Relaxed structures from a DFT study of the reaction H* + H* → H2(g) (recombinative desorption) at the two atoms of one dimer (Si-H and Si-H) on otherwise clean Si(001)-2×1, with one P atom in the nearest like top site that isn't bonded to the site

They can include metastable forms and reference structures, such as a clean host or a free molecule. Learned potentials proposed many of the starting structures, and made any amorphous part.

A slab (H34PSi111, net moment 1 μB), relaxed in r2SCAN+rVV10 with the first 64 atoms held:
146
Lattice="15.3748 0 0 0 15.3748 0 0 0 22.5" pbc="T T F"
H 1.922 0.789 6
H 5.766 0.789 6
H 9.609 0.789 6
H 13.453 0.789 6
H 1.922 3.055 6
H 5.766 3.055 6
H 9.609 3.055 6
H 13.453 3.055 6
H 1.922 4.633 6
H 5.766 4.633 6
H 9.609 4.633 6
H 13.453 4.633 6
H 1.922 6.899 6
H 5.766 6.899 6
H 9.609 6.899 6
H 13.453 6.899 6
H 1.922 8.476 6
H 5.766 8.476 6
H 9.609 8.476 6
H 13.453 8.476 6
H 1.922 10.742 6
H 5.766 10.742 6
H 9.609 10.742 6
H 13.453 10.742 6
H 1.922 12.32 6
H 5.766 12.32 6
H 9.609 12.32 6
H 13.453 12.32 6
H 1.922 14.586 6
H 5.766 14.586 6
H 9.609 14.586 6
H 13.453 14.586 6
Si 1.922 1.922 6.968
Si 5.766 1.922 6.968
Si 9.609 1.922 6.968
Si 13.453 1.922 6.968
Si 1.922 5.766 6.968
Si 5.766 5.766 6.968
Si 9.609 5.766 6.968
Si 13.453 5.766 6.968
Si 1.922 9.609 6.968
Si 5.766 9.609 6.968
Si 9.609 9.609 6.968
Si 13.453 9.609 6.968
Si 1.922 13.453 6.968
Si 5.766 13.453 6.968
Si 9.609 13.453 6.968
Si 13.453 13.453 6.968
Si 0 1.922 8.327
Si 3.844 1.922 8.327
Si 7.687 1.922 8.327
Si 11.531 1.922 8.327
Si 0 5.766 8.327
Si 3.844 5.766 8.327
Si 7.687 5.766 8.327
Si 11.531 5.766 8.327
Si 0 9.609 8.327
Si 3.844 9.609 8.327
Si 7.687 9.609 8.327
Si 11.531 9.609 8.327
Si 0 13.453 8.327
Si 3.844 13.453 8.327
Si 7.687 13.453 8.327
Si 11.531 13.453 8.327
Si 3.87 0.002 9.692
Si 7.628 0 9.685
Si 15.314 -0.001 9.681
Si 3.901 3.842 9.676
Si 7.665 3.844 9.679
Si 11.59 3.845 9.677
Si 15.357 3.844 9.686
Si 3.868 7.685 9.69
Si 7.631 7.687 9.68
Si 11.558 7.689 9.678
Si 15.314 7.688 9.681
Si 3.903 11.533 9.68
Si 7.671 11.532 9.687
Si 11.583 11.53 9.691
Si 15.35 11.531 9.689
Si 11.546 15.372 9.685
Si 1.894 0.001 10.939
Si 1.952 3.843 10.942
Si 9.634 3.853 10.93
Si 1.894 7.687 10.94
Si 9.592 7.693 10.928
Si 1.949 11.532 10.939
Si 9.582 15.369 10.948
Si 9.629 11.526 10.963
Si 5.782 3.838 11.128
Si 13.474 3.846 11.136
Si 5.752 7.677 11.148
Si 13.43 7.691 11.141
Si 5.79 11.539 11.135
Si 13.425 15.37 11.139
Si 5.75 0.011 11.157
Si 13.471 11.528 11.151
Si 9.587 1.931 12.238
Si 9.614 5.774 12.234
Si 1.925 1.921 12.269
Si 1.924 5.766 12.269
Si 1.919 9.61 12.265
Si 9.634 9.595 12.268
Si 1.92 13.454 12.266
Si 9.603 13.454 12.291
Si 13.463 1.922 12.538
Si 13.452 5.762 12.545
Si 5.754 9.614 12.533
Si 5.784 1.942 12.569
Si 5.773 5.742 12.551
Si 13.438 9.607 12.564
Si 5.766 13.456 12.556
Si 13.448 13.454 12.558
Si 7.84 5.688 13.747
Si 0.108 1.811 13.804
Si 7.848 1.948 13.783
Si 11.414 1.95 13.754
Si 3.743 2.032 13.806
Si 3.742 5.652 13.804
Si 11.399 5.781 13.757
Si 0.104 5.873 13.8
Si 0.103 9.5 13.8
Si 7.788 9.553 13.762
Si 3.734 9.719 13.799
Si 11.399 9.654 13.809
Si 3.734 13.348 13.801
Si 11.422 13.343 13.825
Si 0.106 13.56 13.803
Si 7.783 13.589 13.829
Si 2.854 0.004 14.538
Si 0.986 3.844 14.535
Si 2.86 7.685 14.533
Si 0.99 11.528 14.534
Si 8.705 11.563 14.552
Si 10.494 15.348 14.553
Si 10.616 3.857 14.873
P 8.312 3.84 15.042
Si 8.42 7.629 14.995
Si 10.823 7.697 14.994
Si 8.28 0.081 15.221
Si 10.918 11.505 15.232
Si 3.206 3.843 15.262
Si 0.634 7.687 15.258
Si 3.213 11.533 15.259
Si 0.628 15.373 15.266
H 7.859 7.65 16.376
H 11.349 7.661 16.39
